Relaxed surfaces of Li4AlSbO6 (C2)

Miller indices refer to the conventional cell with roughly a = 5.1 Å, b = 8.8 Å, c = 5.1 Å, beta = 109.5°. A slab's termination, or an adsorbate's site, needn't be the most stable one. Unless it was free, the lattice is the bulk crystal's, which may come from another functional.

A (001) slab with CO added as an adsorbate (8 Al, 1 C, 32 Li, 49 O and 8 Sb atoms), relaxed in r2SCAN with the first 30 atoms held:
98
Lattice="5.0554 8.7547 0 -5.0554 8.7547 0 0 0 23.8979" pbc="T T F"
Li -0.072 8.862 6.319
Li 4.982 8.862 6.319
Li -2.373 10.333 6.293
Li 2.681 10.333 6.294
Li -3.366 5.837 6.469
Li 1.689 5.837 6.468
O 0.755 7.403 7.188
O -1.678 8.717 7.197
O 3.377 8.717 7.197
O -4.046 10.197 7.158
O 1.008 10.198 7.159
O -1.797 11.72 7.234
O 3.258 11.72 7.234
O 0.754 16.158 7.187
O 0.867 4.327 7.25
O -1.636 5.92 7.252
O 0.867 13.082 7.251
O -1.636 14.674 7.254
Sb -0.846 4.388 8.178
Sb -0.846 13.143 8.179
Al 1.677 2.965 8.276
Al -0.83 7.265 8.273
Sb -3.339 8.737 8.318
Sb 1.716 8.737 8.319
Al 1.677 11.72 8.278
Al -0.83 16.02 8.273
Li -0.827 1.509 8.384
Li -0.826 10.264 8.384
Li -3.344 5.79 8.684
Li 1.713 5.791 8.681
O 0.09 3.008 9.331
O 0.091 11.764 9.333
O -0.122 5.864 9.39
O -2.397 7.396 9.39
O 2.658 7.397 9.391
O 0.039 8.616 9.366
O -2.666 10.248 9.401
O 2.388 10.249 9.403
O -2.453 12.991 9.39
O 2.603 12.991 9.391
O -0.123 14.619 9.391
O 0.039 17.37 9.366
Li -1.625 2.879 10.625
Li -1.631 11.631 10.622
Li 0.803 1.532 10.68
Li 0.782 4.367 10.682
Li -1.642 5.899 10.723
Li 3.413 5.911 10.723
Li -1.62 8.745 10.71
Li 3.436 8.746 10.716
Li 0.798 10.295 10.673
Li 0.778 13.126 10.692
Li 0.788 7.251 10.778
Li 0.782 16.01 10.78
O -0.72 1.488 12.013
O 1.562 3.015 11.998
O -0.883 4.239 12.033
O -3.227 5.87 12.006
O 1.825 5.873 11.997
O -3.445 8.612 12.009
O 1.614 8.606 12.016
O -0.716 10.244 12.006
O 1.559 11.775 12.016
O -0.876 12.996 12.033
O -0.931 7.385 12.067
O 4.124 7.385 12.072
Li -2.555 10.168 12.718
Li 2.502 10.164 12.72
Li -0.011 5.879 13.003
Li -0.011 14.64 13.017
Al -0.008 2.891 13.128
Sb 2.499 4.357 13.075
Al -2.52 7.344 13.122
Al 2.54 7.335 13.136
Al -0.009 11.645 13.128
Sb 2.502 13.113 13.092
Sb 0.004 0.011 13.223
Sb 0.004 8.769 13.213
O 0.799 1.542 14.144
O -1.705 8.705 14.146
O 0.796 10.295 14.146
O -1.589 3.034 14.223
O 0.837 4.326 14.177
O -1.85 5.827 14.249
O 3.194 5.817 14.243
O -4.099 7.344 14.167
O 0.947 7.343 14.174
O 3.347 8.704 14.153
O -1.594 11.779 14.208
O 0.837 13.095 14.207
Li -2.529 10.215 14.935
Li 2.53 10.22 14.936
Li -0.737 4.503 15.113
Li 1.493 5.916 15.126
Li -0.777 13.239 15.085
Li 1.521 14.709 15.109
C -0.228 6.648 16.495
O -0.797 7.507 16.953

A (001) slab with CO added as an adsorbate (8 Al, 1 C, 32 Li, 49 O and 8 Sb atoms), relaxed in r2SCAN with the first 30 atoms held:
98
Lattice="5.0554 8.7547 0 -5.0554 8.7547 0 0 0 23.8979" pbc="T T F"
Li -0.072 8.862 6.319
Li 4.982 8.862 6.319
Li -2.373 10.333 6.293
Li 2.681 10.333 6.294
Li -3.366 5.837 6.469
Li 1.689 5.837 6.468
O 0.755 7.403 7.188
O -1.678 8.717 7.197
O 3.377 8.717 7.197
O -4.046 10.197 7.158
O 1.008 10.198 7.159
O -1.797 11.72 7.234
O 3.258 11.72 7.234
O 0.754 16.158 7.187
O 0.867 4.327 7.25
O -1.636 5.92 7.252
O 0.867 13.082 7.251
O -1.636 14.674 7.254
Sb -0.846 4.388 8.178
Sb -0.846 13.143 8.179
Al 1.677 2.965 8.276
Al -0.83 7.265 8.273
Sb -3.339 8.737 8.318
Sb 1.716 8.737 8.319
Al 1.677 11.72 8.278
Al -0.83 16.02 8.273
Li -0.827 1.509 8.384
Li -0.826 10.264 8.384
Li -3.344 5.79 8.684
Li 1.713 5.791 8.681
O 0.09 3.008 9.331
O 0.09 11.763 9.332
O -0.123 5.864 9.39
O -2.397 7.397 9.39
O 2.659 7.397 9.391
O 0.039 8.616 9.366
O -2.666 10.249 9.402
O 2.389 10.249 9.402
O -2.453 12.991 9.39
O 2.603 12.991 9.39
O -0.123 14.619 9.391
O 0.039 17.37 9.366
Li -1.626 2.877 10.619
Li -1.623 11.629 10.618
Li 0.802 1.528 10.677
Li 0.775 4.372 10.685
Li -1.642 5.906 10.724
Li 3.413 5.91 10.72
Li -1.62 8.748 10.714
Li 3.436 8.748 10.714
Li 0.8 10.284 10.678
Li 0.778 13.125 10.688
Li 0.78 7.253 10.782
Li 0.784 16.008 10.78
O -0.719 1.483 12.007
O 1.554 3.019 12.007
O -0.882 4.238 12.031
O -3.231 5.872 12.001
O 1.824 5.872 11.999
O -3.445 8.614 12.013
O 1.61 8.613 12.011
O -0.72 10.241 12.011
O 1.555 11.775 12.01
O -0.879 12.993 12.033
O -0.933 7.385 12.07
O 4.123 7.384 12.071
Li -2.554 10.169 12.724
Li 2.501 10.169 12.717
Li -0.023 5.885 13.028
Li -0.012 14.64 13.019
Al -0.018 2.887 13.117
Sb 2.5 4.36 13.076
Al -2.519 7.342 13.127
Al 2.535 7.342 13.127
Al -0.011 11.642 13.126
Sb 2.498 13.115 13.084
Sb 0.004 0.009 13.223
Sb 0.003 8.765 13.222
O 0.791 1.546 14.148
O 0.792 10.297 14.148
O -1.598 3.018 14.204
O 0.834 4.337 14.198
O -1.849 5.817 14.243
O 3.199 5.817 14.244
O -4.101 7.343 14.17
O 0.954 7.343 14.167
O -1.709 8.703 14.152
O 3.347 8.703 14.152
O -1.6 11.781 14.211
O 0.835 13.094 14.203
Li -2.524 10.21 14.949
Li 2.52 10.213 14.931
Li -0.783 4.464 15.135
Li 1.519 5.954 15.109
Li -0.77 13.238 15.083
Li 1.536 14.71 15.113
C 0.534 3.385 16.688
O 1.419 2.766 17.02

A (001) slab (8 Al, 32 Li, 48 O and 8 Sb atoms), relaxed in r2SCAN with the first 30 atoms held:
96
Lattice="5.0554 8.7547 0 -5.0554 8.7547 0 0 0 23.8979" pbc="T T F"
Li -0.072 8.862 6.319
Li 4.982 8.862 6.319
Li -2.373 10.333 6.293
Li 2.681 10.333 6.294
Li -3.366 5.837 6.469
Li 1.689 5.837 6.468
O 0.755 7.403 7.188
O -1.678 8.717 7.197
O 3.377 8.717 7.197
O -4.046 10.197 7.158
O 1.008 10.198 7.159
O -1.797 11.72 7.234
O 3.258 11.72 7.234
O 0.754 16.158 7.187
O 0.867 4.327 7.25
O -1.636 5.92 7.252
O 0.867 13.082 7.251
O -1.636 14.674 7.254
Sb -0.846 4.388 8.178
Sb -0.846 13.143 8.179
Al 1.677 2.965 8.276
Al -0.83 7.265 8.273
Sb -3.339 8.737 8.318
Sb 1.716 8.737 8.319
Al 1.677 11.72 8.278
Al -0.83 16.02 8.273
Li -0.827 1.509 8.384
Li -0.826 10.264 8.384
Li -3.344 5.79 8.684
Li 1.713 5.791 8.681
O 0.091 3.009 9.331
O 0.09 11.763 9.332
O -0.122 5.864 9.39
O -2.397 7.397 9.39
O 2.658 7.397 9.39
O 0.039 8.616 9.366
O -2.666 10.249 9.401
O 2.388 10.249 9.402
O -2.453 12.991 9.39
O 2.603 12.991 9.391
O -0.123 14.619 9.39
O 0.039 17.371 9.365
Li -1.622 2.878 10.621
Li -1.624 11.63 10.62
Li 0.802 1.531 10.677
Li 0.781 4.37 10.684
Li -1.642 5.904 10.723
Li -1.62 8.747 10.712
Li 3.434 8.748 10.714
Li 0.799 10.286 10.676
Li 0.777 13.126 10.689
Li -1.642 14.663 10.722
Li 0.782 7.253 10.78
Li 0.78 16.01 10.78
O -0.719 1.487 12.01
O 1.556 3.02 12.009
O -0.881 4.238 12.035
O -3.23 5.87 11.998
O 1.825 5.871 11.998
O -3.444 8.613 12.008
O 1.611 8.614 12.008
O -0.72 10.242 12.009
O 1.555 11.774 12.011
O -0.88 12.994 12.034
O -0.932 7.386 12.067
O 4.124 7.386 12.067
Li -2.554 10.167 12.716
Li 2.502 10.167 12.716
Li -0.015 5.886 13.014
Li -0.015 14.642 13.016
Al -0.011 2.889 13.128
Sb 2.498 4.36 13.081
Al -2.519 7.342 13.122
Al 2.537 7.343 13.123
Al -0.012 11.642 13.126
Sb 2.498 13.114 13.083
Sb 0.005 0.011 13.221
Sb 0.004 8.766 13.22
O 0.796 1.542 14.146
O -1.709 8.704 14.148
O 3.347 8.705 14.148
O 0.794 10.297 14.146
O -1.596 3.026 14.213
O 0.837 4.339 14.203
O -1.85 5.82 14.242
O 3.205 5.821 14.241
O -4.101 7.343 14.165
O 0.956 7.344 14.164
O -1.596 11.782 14.213
O 0.837 13.094 14.203
Li -2.529 10.214 14.93
Li 2.524 10.213 14.931
Li -0.77 4.486 15.083
Li 1.532 5.957 15.106
Li -0.769 13.24 15.081
Li 1.532 14.712 15.106

A (001) slab with H2O added as an adsorbate (8 Al, 2 H, 32 Li, 49 O and 8 Sb atoms), relaxed in r2SCAN with the first 30 atoms held:
99
Lattice="5.0554 8.7547 0 -5.0554 8.7547 0 0 0 23.8979" pbc="T T F"
Li -0.072 8.862 6.319
Li 4.982 8.862 6.319
Li -2.373 10.333 6.293
Li 2.681 10.333 6.294
Li -3.366 5.837 6.469
Li 1.689 5.837 6.468
O 0.755 7.403 7.188
O -1.678 8.717 7.197
O 3.377 8.717 7.197
O -4.046 10.197 7.158
O 1.008 10.198 7.159
O -1.797 11.72 7.234
O 3.258 11.72 7.234
O 0.754 16.158 7.187
O 0.867 4.327 7.25
O -1.636 5.92 7.252
O 0.867 13.082 7.251
O -1.636 14.674 7.254
Sb -0.846 4.388 8.178
Sb -0.846 13.143 8.179
Al 1.677 2.965 8.276
Al -0.83 7.265 8.273
Sb -3.339 8.737 8.318
Sb 1.716 8.737 8.319
Al 1.677 11.72 8.278
Al -0.83 16.02 8.273
Li -0.827 1.509 8.384
Li -0.826 10.264 8.384
Li -3.344 5.79 8.684
Li 1.713 5.791 8.681
O 0.09 3.008 9.331
O 0.091 11.762 9.332
O -0.125 5.864 9.391
O -2.398 7.397 9.391
O 2.659 7.397 9.39
O 0.037 8.616 9.365
O -2.665 10.248 9.401
O 2.388 10.248 9.403
O -2.451 12.99 9.39
O 2.602 12.99 9.392
O -0.121 14.622 9.388
O 0.039 17.372 9.365
Li -1.642 2.882 10.627
Li -1.612 11.617 10.602
Li 0.802 1.526 10.674
Li 0.761 4.371 10.689
Li -1.642 5.901 10.732
Li 3.413 5.935 10.699
Li -1.625 8.747 10.713
Li 3.428 8.751 10.715
Li 0.8 10.281 10.678
Li 0.796 13.126 10.692
Li 0.763 7.254 10.783
Li 0.789 16.007 10.775
O -0.735 1.476 12.009
O 1.559 3.025 12.001
O -0.878 4.233 12.044
O -3.229 5.865 12.004
O 1.817 5.869 11.985
O -3.456 8.612 12.009
O 1.607 8.612 12.007
O -0.715 10.249 12.012
O 1.57 11.776 12.025
O -0.848 12.999 12.014
O -0.936 7.391 12.067
O 4.113 7.378 12.07
Li -2.559 10.169 12.741
Li 2.486 10.158 12.725
Sb -2.518 13.128 13.031
Li 0.006 14.641 13.012
Al -0.042 2.86 13.109
Li -0.026 5.913 13.08
Al -2.524 7.343 13.122
Al 2.52 7.331 13.124
Al 0.003 11.644 13.131
Sb 2.509 13.118 13.11
Sb 0.001 8.768 13.222
Sb 5.048 8.753 13.223
O 0.787 1.537 14.136
O 0.816 4.275 14.121
O -1.719 8.715 14.139
O -1.587 3.044 14.24
O -1.859 5.845 14.241
O 3.172 5.817 14.235
O -4.109 7.339 14.166
O 0.946 7.335 14.157
O 3.335 8.696 14.157
O 0.796 10.297 14.151
O -1.611 11.791 14.194
O 0.827 13.098 14.212
Li -2.536 10.21 14.926
Li 2.535 10.234 14.944
H 0.985 4.319 15.149
Li -0.801 13.247 15.097
Li 1.527 14.72 15.125
Li -0.819 4.651 15.334
Li 1.658 6.317 15.485
O 0.765 4.941 16.453
H 1.033 4.441 17.223

A (001) slab with H2O added as an adsorbate (8 Al, 2 H, 32 Li, 49 O and 8 Sb atoms), relaxed in r2SCAN with the first 30 atoms held:
99
Lattice="5.0554 8.7547 0 -5.0554 8.7547 0 0 0 23.8979" pbc="T T F"
Li -0.072 8.862 6.319
Li 4.982 8.862 6.319
Li -2.373 10.333 6.293
Li 2.681 10.333 6.294
Li -3.366 5.837 6.469
Li 1.689 5.837 6.468
O 0.755 7.403 7.188
O -1.678 8.717 7.197
O 3.377 8.717 7.197
O -4.046 10.197 7.158
O 1.008 10.198 7.159
O -1.797 11.72 7.234
O 3.258 11.72 7.234
O 0.754 16.158 7.187
O 0.867 4.327 7.25
O -1.636 5.92 7.252
O 0.867 13.082 7.251
O -1.636 14.674 7.254
Sb -0.846 4.388 8.178
Sb -0.846 13.143 8.179
Al 1.677 2.965 8.276
Al -0.83 7.265 8.273
Sb -3.339 8.737 8.318
Sb 1.716 8.737 8.319
Al 1.677 11.72 8.278
Al -0.83 16.02 8.273
Li -0.827 1.509 8.384
Li -0.826 10.264 8.384
Li -3.344 5.79 8.684
Li 1.713 5.791 8.681
O 0.091 3.01 9.333
O 0.09 11.764 9.331
O -0.123 5.866 9.391
O -2.398 7.397 9.39
O 2.657 7.397 9.391
O 0.039 8.616 9.367
O 2.391 10.247 9.399
O -2.67 10.25 9.403
O -2.454 12.992 9.391
O 2.602 12.991 9.389
O -0.122 14.618 9.39
O 0.039 17.37 9.365
Li -1.633 2.876 10.624
Li -1.649 11.642 10.625
Li 0.8 1.533 10.676
Li 0.794 4.367 10.708
Li -1.64 5.914 10.728
Li -1.645 8.739 10.732
Li 3.461 8.742 10.691
Li 0.799 10.268 10.665
Li 0.818 13.128 10.661
Li -1.643 14.644 10.739
Li 0.772 7.261 10.78
Li 0.793 16.002 10.78
O -0.709 1.492 11.999
O 1.571 3.035 12.045
O -0.866 4.245 12.044
O -3.233 5.86 11.983
O 1.837 5.865 12.048
O -3.438 8.61 12.01
O 1.59 8.62 12.016
O -0.723 10.237 12
O 1.58 11.755 11.967
O -0.897 12.997 12.036
O -0.939 7.38 12.088
O 4.112 7.392 12.055
Li -2.557 10.168 12.724
Li 2.515 10.166 12.684
Li -0.006 5.883 13.013
Li -0.009 14.62 12.996
Al -0.005 2.891 13.133
Al 2.522 7.363 13.115
Al -0.003 11.645 13.052
Sb -2.533 13.111 13.149
Sb 2.498 13.109 13.073
Sb 0.003 0.008 13.207
Al -2.532 7.317 13.159
Sb -0.014 8.769 13.234
O 0.783 1.536 14.149
O -4.125 7.331 14.147
O 3.341 8.718 14.134
O 0.826 13.03 14.121
O -1.591 3.022 14.207
O 0.846 4.346 14.243
O 0.946 7.364 14.184
O -1.723 8.702 14.164
O 0.767 10.319 14.162
O -1.585 11.743 14.222
O -1.901 5.809 14.257
O 3.192 5.889 14.259
Li -2.573 10.187 14.934
Li 2.536 10.219 14.901
Li -0.8 4.497 15.089
Li 1.483 5.965 15.122
Li 1.253 14.64 15.184
Li -0.315 12.421 15.438
H -1.079 14.485 15.356
O -0.455 14.196 16.225
H -0.738 14.741 16.96
